Relaxed surfaces of TaC2Ti2Al2 (R-3m)

Miller indices refer to the conventional cell with roughly a = 3.1 Å, c = 34.6 Å. A slab's termination, or an adsorbate's site, needn't be the most stable one. Unless it was free, the lattice is the bulk crystal's, which may come from another functional.

A (0001) slab with CO added as an adsorbate (Al6C7OTa3Ti6), relaxed in RPBE with the first 12 atoms held:
23
Lattice="0 5.3936 0 -4.671 2.6968 0 0 0 24.3641" pbc="T T F"
Al 0 0 6.252
Al -1.557 2.697 6.252
Al -3.114 5.394 6.252
Ti -3.114 1.798 8.478
Ti 0 1.798 8.478
Ti -1.557 4.495 8.478
C -1.557 0.899 9.59
C -3.114 3.596 9.59
C 0 3.596 9.59
Ta 0 0 10.932
Ta -1.557 2.697 10.932
Ta -3.114 5.394 10.932
C -3.113 1.798 12.278
C -0.001 1.796 12.285
C -1.556 4.496 12.285
Ti -1.554 0.897 13.367
Ti -3.11 3.597 13.402
Ti -4.67 6.289 13.402
Al -4.541 2.622 15.592
Al -1.583 2.765 15.582
Al -3.185 5.382 15.583
C -1.694 0.979 16.479
O -0.667 0.386 17.158

A (0001) slab with CO added as an adsorbate (Al6C7OTa3Ti6), relaxed in RPBE with the first 12 atoms held:
23
Lattice="0 5.3936 0 -4.671 2.6968 0 0 0 24.3641" pbc="T T F"
Al 0 0 6.252
Al -1.557 2.697 6.252
Al -3.114 5.394 6.252
Ti -3.114 1.798 8.478
Ti 0 1.798 8.478
Ti -1.557 4.495 8.478
C -1.557 0.899 9.59
C -3.114 3.596 9.59
C 0 3.596 9.59
Ta 0 0 10.932
Ta -1.557 2.697 10.932
Ta -3.114 5.394 10.932
C -3.114 1.801 12.276
C -0.003 1.796 12.276
C -1.554 4.493 12.276
Ti -1.557 0.899 13.383
Ti -3.114 3.596 13.383
Ti 0 3.596 13.383
Al -0.001 0.001 15.601
Al -1.556 2.698 15.601
Al -3.114 5.392 15.592
C -3.114 5.4 17.608
O -3.114 5.406 18.763
